Relaxed structures: P-3m1 HfTe2(0001) on Pnma Cr3C(010)

7 cells of HfTe2(0001) on 4 of Cr3C(010), with [1-540] along [102]; the film is strained by −1.1% and −1.6% in the plane and +1.1% along its normal. The learned potential PET-MAD placed the film on the substrate, for up to three pairs of terminations. DFT then relaxed up to 6 Å on each side of the interface, with the rest of the substrate held and the rest of the film rigid, and the same atoms of each slab alone.

The interface (32 C, 96 Cr, 14 Hf and 28 Te atoms), relaxed in r2SCAN+rVV10:
170
Lattice="8.9398 5.187 0 -8.9398 5.187 0 0 0 38.4" pbc="T T F"
Cr -1.589 2.507 7.303
Cr 2.881 2.507 7.303
C -4.283 3.287 7.328
C 0.187 3.287 7.328
C 4.657 3.287 7.328
Cr -5.119 5.1 7.3
Cr -0.649 5.1 7.3
Cr 3.821 5.1 7.3
Cr 8.29 5.1 7.3
C -6.895 5.879 7.329
C -2.425 5.879 7.329
C 2.044 5.879 7.329
C 6.514 5.879 7.329
Cr -1.589 7.694 7.303
Cr 2.881 7.694 7.303
C 0.187 8.474 7.328
Cr 0.685 1.655 8.318
Cr -2.922 4.248 8.316
Cr 1.547 4.248 8.316
Cr 6.017 4.248 8.316
Cr -3.785 6.842 8.318
Cr 0.685 6.842 8.318
Cr 5.155 6.843 8.318
Cr 1.547 9.435 8.316
Cr -1.522 0.909 9.196
Cr -5.18 3.505 9.199
Cr -0.711 3.505 9.199
Cr 3.759 3.505 9.199
Cr -5.992 6.096 9.196
Cr -1.522 6.096 9.196
Cr 2.948 6.096 9.196
Cr -0.711 8.692 9.199
C -0.291 1.926 10.432
Cr -2.942 2.753 10.395
Cr 1.527 2.753 10.395
C -6.411 4.521 10.434
C -1.941 4.521 10.434
C 2.529 4.521 10.434
C 6.999 4.521 10.434
Cr -8.232 5.345 10.396
Cr -3.762 5.345 10.396
Cr 0.708 5.345 10.396
Cr 5.178 5.345 10.396
C -4.761 7.113 10.432
C -0.291 7.113 10.432
C 4.179 7.113 10.432
Cr -2.942 7.94 10.395
Cr 1.528 7.94 10.395
Cr -1.521 0.904 11.702
Cr -5.184 3.497 11.702
Cr -0.714 3.497 11.702
Cr 3.756 3.497 11.702
Cr -5.991 6.091 11.702
Cr -1.521 6.091 11.702
Cr 2.949 6.091 11.702
Cr -0.714 8.684 11.702
Cr 0.714 1.69 12.428
Cr -2.949 4.283 12.428
Cr 1.521 4.283 12.428
Cr 5.991 4.283 12.428
Cr -3.756 6.877 12.428
Cr 0.714 6.877 12.428
Cr 5.184 6.877 12.428
Cr 1.521 9.47 12.428
Cr -1.546 2.464 13.704
Cr 2.924 2.464 13.704
C -4.152 3.247 13.704
C 0.318 3.247 13.704
C 4.788 3.247 13.704
Cr -5.159 5.058 13.704
Cr -0.689 5.058 13.704
Cr 3.781 5.058 13.704
Cr 8.251 5.058 13.704
C -7.023 5.841 13.704
C -2.553 5.841 13.704
C 1.917 5.841 13.704
C 6.387 5.841 13.704
Cr -1.546 7.651 13.704
Cr 2.924 7.651 13.704
C 0.318 8.434 13.704
Cr 0.714 1.688 14.953
Cr -2.945 4.274 14.959
Cr 1.514 4.291 14.982
Cr 5.988 4.281 14.98
Cr -3.744 6.859 14.969
Cr 0.72 6.876 14.986
Cr 5.168 6.881 14.969
Cr 1.532 9.461 14.95
Cr -1.565 0.933 15.684
Cr -5.181 3.517 15.743
Cr -0.712 3.525 15.726
Cr 3.777 3.514 15.718
Cr -6.004 6.112 15.735
Cr 2.942 6.107 15.741
Cr -0.702 8.692 15.707
Cr -1.493 6.087 15.771
C -0.375 1.931 16.928
C -4.706 7.111 16.903
Cr -2.934 2.739 17.038
Cr 1.499 2.762 16.996
C -1.939 4.509 16.984
C 2.539 4.525 16.965
C -6.426 4.557 16.951
C 7.036 4.552 16.956
Cr -8.29 5.35 16.953
Cr -3.762 5.318 17.038
Cr 5.145 5.355 17.012
C 4.15 7.139 16.993
C -0.264 7.164 16.998
Cr -2.877 7.955 17.049
Cr 1.571 7.961 17.027
Cr 0.678 5.35 17.069
Cr -0.569 3.499 18.187
Cr 3.888 3.492 18.151
Cr -5.05 3.582 18.245
Cr -1.503 6.102 18.243
Cr 2.798 6.114 18.224
Cr 7.204 6.12 18.189
Cr -6.097 6.221 18.181
Cr -0.587 8.768 18.241
Cr -3.954 6.589 18.85
Cr 0.353 1.4 18.863
Cr 6.148 4.039 18.931
Cr -7.126 4.356 18.949
Cr 1.804 4.013 18.968
Cr -2.544 4.191 19.065
Cr 4.831 6.79 19.081
Cr 0.632 7.017 19.169
Te -0.088 4.856 20.541
Te 2.821 7.717 20.622
Te -2.047 1.888 20.689
Te 4.001 4.192 20.701
Te -0.966 8.605 20.852
Te 1.767 1.121 20.966
Te -3.703 5.431 21.125
Hf 4.67 6.384 22.535
Hf 1.783 3.528 22.56
Hf 0.583 6.84 22.571
Hf -3.147 7.802 22.617
Hf -0.505 0.568 22.692
Hf -1.688 4.093 22.693
Hf -5.825 4.805 22.918
Te 6.229 4.855 24.31
Te 2.496 5.638 24.287
Te -5.332 7.162 24.346
Te -3.947 3.328 24.378
Te -1.488 6.351 24.431
Te 0.958 9.129 24.386
Te -0.112 2.65 24.528
Te 1.53 1.143 27.646
Te -2.302 1.884 27.646
Te 4.084 4.107 27.646
Te 0.253 4.848 27.646
Te -3.579 5.589 27.646
Te 2.807 7.812 27.646
Te -1.025 8.553 27.646
Hf -0.6 0.396 29.419
Hf 1.954 3.36 29.419
Hf -1.877 4.101 29.419
Hf -5.708 4.842 29.419
Hf 4.509 6.324 29.419
Hf 0.677 7.065 29.419
Hf -3.154 7.806 29.419
Te -0.175 2.62 31.194
Te -4.006 3.361 31.194
Te 6.211 4.843 31.194
Te 2.379 5.584 31.194
Te -1.452 6.325 31.194
Te -5.283 7.066 31.194
Te 1.102 9.289 31.194

The strained slab of P-3m1 HfTe2(0001) alone (14 Hf and 28 Te atoms), relaxed in r2SCAN+rVV10:
42
Lattice="8.9398 5.187 0 -8.9398 5.187 0 0 0 24" pbc="T T F"
Te 1.554 1.192 6.794
Te -2.277 1.933 6.794
Te 4.109 4.156 6.793
Te 0.276 4.898 6.794
Te -3.554 5.638 6.794
Te 2.831 7.86 6.795
Te -0.999 8.602 6.793
Hf -0.575 0.443 8.57
Hf 1.976 3.409 8.571
Hf -1.853 4.148 8.571
Hf -5.685 4.889 8.57
Hf 4.534 6.371 8.57
Hf 0.7 7.113 8.571
Hf -3.131 7.853 8.569
Te -0.151 2.672 10.341
Te -3.983 3.413 10.342
Te 6.234 4.895 10.342
Te 2.402 5.636 10.341
Te -1.429 6.378 10.342
Te -5.261 7.118 10.342
Te 1.124 9.344 10.342
Te 1.552 1.186 13.659
Te -2.28 1.927 13.659
Te 4.106 4.15 13.659
Te 0.275 4.891 13.659
Te -3.557 5.632 13.659
Te 2.829 7.855 13.659
Te -1.003 8.596 13.659
Hf -0.578 0.439 15.432
Hf 1.976 3.403 15.432
Hf -1.855 4.144 15.432
Hf -5.686 4.885 15.432
Hf 4.531 6.367 15.432
Hf 0.699 7.108 15.432
Hf -3.132 7.849 15.432
Te -0.153 2.663 17.207
Te -3.984 3.404 17.207
Te 6.233 4.886 17.207
Te 2.401 5.627 17.207
Te -1.43 6.368 17.207
Te -5.261 7.109 17.207
Te 1.124 9.332 17.207

The interface (32 C, 96 Cr, 14 Hf and 28 Te atoms), relaxed in r2SCAN+rVV10:
170
Lattice="8.9398 5.187 0 -8.9398 5.187 0 0 0 38.4" pbc="T T F"
Cr 0.607 1.56 7.178
Cr -2.843 4.159 7.176
Cr 1.627 4.159 7.176
Cr 6.097 4.159 7.176
Cr -3.863 6.747 7.178
Cr 0.607 6.747 7.178
Cr 5.077 6.747 7.178
Cr 1.627 9.346 7.176
Cr -1.541 2.429 8.08
Cr 2.929 2.429 8.08
Cr -5.166 5.018 8.08
Cr -0.696 5.018 8.08
Cr 3.774 5.018 8.08
Cr 8.244 5.018 8.08
Cr -1.541 7.616 8.08
Cr 2.929 7.616 8.08
C -4.238 3.258 8.188
C 0.232 3.258 8.188
C 4.702 3.258 8.188
C -6.934 5.852 8.191
C -2.464 5.852 8.191
C 2.006 5.852 8.191
C 6.476 5.852 8.191
C 0.232 8.445 8.188
Cr 0.675 1.634 9.393
Cr -2.915 4.229 9.397
Cr 1.555 4.229 9.397
Cr 6.025 4.229 9.397
Cr -3.795 6.821 9.393
Cr 0.675 6.821 9.393
Cr 5.145 6.821 9.393
Cr 1.555 9.416 9.397
Cr -1.563 0.919 10.163
Cr -5.141 3.512 10.162
Cr -0.671 3.512 10.162
Cr 3.799 3.512 10.162
Cr -6.033 6.106 10.163
Cr -1.563 6.106 10.163
Cr 2.907 6.106 10.163
Cr -0.671 8.699 10.162
C -0.319 1.942 11.422
Cr -2.924 2.751 11.447
Cr 1.546 2.751 11.447
C -6.383 4.535 11.424
C -1.913 4.535 11.424
C 2.557 4.535 11.424
C 7.026 4.535 11.424
Cr -8.252 5.345 11.446
Cr -3.782 5.345 11.446
Cr 0.688 5.345 11.446
Cr 5.158 5.345 11.446
C -4.789 7.129 11.422
C -0.319 7.129 11.422
C 4.151 7.129 11.422
Cr -2.924 7.938 11.447
Cr 1.546 7.938 11.447
Cr -1.521 0.904 12.711
Cr -5.184 3.497 12.711
Cr -0.714 3.497 12.711
Cr 3.756 3.497 12.711
Cr -5.991 6.091 12.711
Cr -1.521 6.091 12.711
Cr 2.949 6.091 12.711
Cr -0.714 8.684 12.711
Cr 0.714 1.69 13.437
Cr -2.949 4.283 13.437
Cr 1.521 4.283 13.437
Cr 5.991 4.283 13.437
Cr -3.756 6.877 13.437
Cr 0.714 6.877 13.437
Cr 5.184 6.877 13.437
Cr 1.521 9.47 13.437
Cr -1.545 2.449 14.711
Cr 2.919 2.457 14.708
C -4.149 3.244 14.713
C 0.323 3.247 14.715
C 4.793 3.249 14.712
Cr -5.173 5.04 14.702
Cr 3.784 5.047 14.717
Cr 8.237 5.043 14.718
Cr -0.681 5.053 14.7
C -7.039 5.842 14.709
C -2.546 5.848 14.701
C 1.916 5.84 14.716
C 6.374 5.838 14.727
Cr 2.926 7.642 14.714
Cr -1.536 7.651 14.711
C 0.325 8.438 14.714
Cr 0.686 1.688 16.011
Cr -2.944 4.285 15.977
Cr 1.519 4.282 16.005
Cr 5.999 4.272 16.024
Cr -3.747 6.876 15.984
Cr 0.727 6.878 16.009
Cr 5.166 6.87 16.015
Cr 1.532 9.463 16.004
Cr -1.517 0.911 16.729
Cr -5.169 3.514 16.713
Cr -0.732 3.514 16.706
Cr 3.757 3.482 16.701
Cr -6.027 6.1 16.687
Cr -1.513 6.121 16.68
Cr 2.98 6.102 16.713
Cr -0.671 8.72 16.715
C -6.46 4.513 17.918
C -1.997 4.521 17.873
C 2.558 4.481 17.907
C -4.733 7.092 17.902
C -0.222 7.117 17.919
C -0.397 1.992 18.031
Cr -2.914 2.727 18.041
Cr 1.467 2.765 18.035
C 7.011 4.531 17.982
Cr -3.775 5.351 18.044
Cr 0.76 5.352 18.048
C 4.135 7.143 17.998
Cr -2.939 7.946 18.041
Cr 5.134 5.344 18.076
Cr -8.294 5.389 18.106
Cr 1.609 7.911 18.109
Cr -1.461 6.064 19.036
Cr -6.179 6.172 19
Cr -5.032 3.66 19.117
Cr -0.646 8.672 19.108
Cr 3.737 3.377 19.172
Cr -0.708 3.689 19.156
Cr 2.984 5.923 19.221
Cr 7.23 6.125 19.232
Te -2.789 3.284 20.698
Te 1.341 4.154 20.693
Te 0.283 0.393 20.813
Te 5.097 4.999 20.778
Te 2.249 7.869 20.845
Te -4.946 6.496 21.17
Te -1.503 7.367 21.214
Hf -0.933 4.821 22.432
Hf -1.99 1.226 22.558
Hf 2.845 5.718 22.641
Hf -4.781 4.013 22.665
Hf 1.722 1.998 22.781
Hf 0.486 8.655 22.85
Hf -3.621 8.192 22.953
Te -3.018 5.666 24.269
Te -0.502 2.767 24.364
Te 0.705 6.319 24.404
Te 4.715 7.074 24.354
Te 7.246 4.308 24.503
Te -6.769 4.975 24.514
Te 3.189 3.592 24.61
Te -0.078 0.534 27.713
Te -2.632 3.498 27.713
Te 1.199 4.239 27.713
Te 5.03 4.98 27.713
Te -5.186 6.462 27.713
Te -1.355 7.203 27.713
Te 2.476 7.944 27.713
Hf -2.207 1.282 29.485
Hf 1.624 2.023 29.485
Hf -4.761 4.246 29.485
Hf -0.93 4.987 29.485
Hf 2.901 5.728 29.485
Hf -3.484 7.951 29.485
Hf 0.347 8.692 29.485
Te -0.505 2.762 31.261
Te 3.326 3.503 31.261
Te 7.157 4.245 31.261
Te -6.891 4.986 31.261
Te -3.06 5.726 31.261
Te 0.772 6.468 31.261
Te 4.603 7.208 31.261

The interface (32 C, 96 Cr, 14 Hf and 28 Te atoms), relaxed in r2SCAN+rVV10:
170
Lattice="8.9398 5.187 0 -8.9398 5.187 0 0 0 38.4" pbc="T T F"
Cr -5.431 3.298 6.937
Cr -0.961 3.299 6.937
Cr 3.509 3.298 6.937
Cr -5.717 5.885 6.928
Cr -1.247 5.885 6.928
Cr 3.223 5.885 6.928
Cr 7.693 5.885 6.928
Cr -0.961 8.486 6.937
Cr 0.787 1.71 7.474
Cr -3.014 4.321 7.471
Cr 1.456 4.321 7.471
Cr 5.925 4.321 7.471
Cr -3.683 6.897 7.474
Cr 0.787 6.897 7.474
Cr 5.257 6.897 7.474
Cr 1.455 9.508 7.471
Cr -1.551 2.415 8.729
Cr 2.919 2.415 8.729
Cr -5.154 5.006 8.734
Cr -0.684 5.006 8.734
Cr 3.786 5.006 8.734
Cr 8.256 5.006 8.734
Cr -1.551 7.602 8.729
Cr 2.919 7.602 8.729
C -4.113 3.216 8.77
C 0.357 3.216 8.77
C 4.827 3.216 8.77
C -7.052 5.81 8.78
C -2.582 5.81 8.78
C 1.888 5.81 8.78
C 6.358 5.81 8.78
C 0.357 8.403 8.77
Cr 0.662 1.644 10.005
Cr -2.897 4.236 10.009
Cr 1.573 4.236 10.009
Cr 6.042 4.236 10.009
Cr -3.808 6.831 10.005
Cr 0.662 6.831 10.005
Cr 5.132 6.831 10.005
Cr 1.573 9.423 10.009
Cr -1.561 0.917 10.798
Cr -5.142 3.509 10.8
Cr -0.672 3.509 10.8
Cr 3.798 3.51 10.8
Cr -6.031 6.104 10.798
Cr -1.561 6.104 10.798
Cr 2.909 6.104 10.798
Cr -0.672 8.697 10.8
C -0.318 1.94 12.034
Cr -2.924 2.723 12.034
Cr 1.546 2.723 12.034
C -6.387 4.533 12.034
C -1.917 4.533 12.034
C 2.553 4.533 12.034
C 7.023 4.533 12.034
Cr -8.251 5.316 12.034
Cr -3.781 5.316 12.034
Cr 0.689 5.316 12.034
Cr 5.159 5.316 12.034
C -4.788 7.127 12.034
C -0.318 7.127 12.034
C 4.152 7.127 12.034
Cr -2.924 7.91 12.034
Cr 1.546 7.91 12.034
Cr -1.521 0.904 13.31
Cr -5.184 3.497 13.31
Cr -0.714 3.497 13.31
Cr 3.756 3.497 13.31
Cr -5.991 6.091 13.31
Cr -1.521 6.091 13.31
Cr 2.949 6.091 13.31
Cr -0.714 8.684 13.31
Cr 0.719 1.684 14.025
Cr -2.958 4.279 14.013
Cr 1.51 4.279 14.015
Cr 5.992 4.279 14.028
Cr -3.748 6.876 14.023
Cr 0.719 6.873 14.015
Cr 5.186 6.869 14.021
Cr 1.52 9.466 14.021
Cr -1.556 2.476 15.345
Cr 2.936 2.472 15.349
C -4.175 3.238 15.292
C 0.284 3.24 15.284
C 4.785 3.238 15.297
Cr -5.147 5.075 15.343
Cr 3.789 5.058 15.348
C -7.001 5.835 15.293
C -2.533 5.833 15.283
C 1.947 5.829 15.28
C 6.405 5.828 15.297
C 0.3 8.424 15.292
Cr -0.69 5.072 15.353
Cr 8.252 5.057 15.351
Cr -1.55 7.659 15.363
Cr 2.92 7.659 15.357
Cr -2.974 4.272 16.524
Cr 1.479 4.259 16.53
Cr 0.753 6.846 16.527
Cr 5.214 6.852 16.55
Cr 1.499 9.448 16.544
Cr 0.76 1.683 16.558
Cr 5.951 4.266 16.579
Cr -3.698 6.862 16.559
Cr -1.518 0.897 17.39
Cr -5.148 3.528 17.398
Cr -0.729 3.508 17.403
Cr 3.745 3.489 17.4
Cr -5.981 6.105 17.407
Cr 2.953 6.076 17.41
Cr -0.686 8.686 17.41
Cr -1.509 6.11 17.462
C -0.222 1.914 18.368
C -6.508 4.503 18.372
C -2.085 4.484 18.376
C 2.388 4.481 18.354
C 6.912 4.504 18.387
C -4.64 7.102 18.385
C -0.112 7.108 18.386
C 4.256 7.122 18.375
Cr -2.863 2.668 18.513
Cr 1.564 2.701 18.529
Cr -3.839 5.311 18.537
Cr 0.637 5.294 18.532
Cr -8.263 5.351 18.54
Cr 1.673 7.875 18.516
Cr 5.184 5.395 18.622
Cr -2.883 7.937 18.575
Te -2.657 1.597 21.048
Te 1.222 0.832 21.095
Te 3.852 3.875 21.092
Te -0.061 4.624 21.097
Te 2.394 7.581 21.148
Te -3.92 5.32 21.188
Te -1.424 8.224 21.16
Hf 1.675 3.133 22.827
Hf -2.19 3.826 22.895
Hf 7.976 5.289 22.87
Hf 4.132 6.082 22.891
Hf -6.06 4.58 22.958
Hf 0.299 6.819 22.971
Hf -3.513 7.586 22.993
Te -0.463 2.35 24.574
Te -4.324 3.094 24.644
Te 5.871 4.64 24.676
Te 2.041 5.315 24.652
Te -1.813 6.018 24.692
Te -5.66 6.818 24.674
Te 0.73 9.049 24.68
Te 1.204 0.857 27.905
Te -2.627 1.598 27.905
Te 3.758 3.821 27.905
Te -0.073 4.562 27.905
Te -3.904 5.303 27.905
Te 2.481 7.526 27.905
Te -1.35 8.267 27.905
Hf 1.629 3.074 29.678
Hf -2.202 3.815 29.678
Hf -6.034 4.556 29.678
Hf 8.014 5.297 29.678
Hf 4.183 6.038 29.678
Hf 0.352 6.779 29.678
Hf -3.479 7.52 29.678
Te -0.5 2.334 31.453
Te -4.332 3.075 31.453
Te 5.885 4.557 31.453
Te 2.054 5.298 31.453
Te -1.778 6.039 31.453
Te -5.609 6.78 31.453
Te 0.777 9.003 31.453
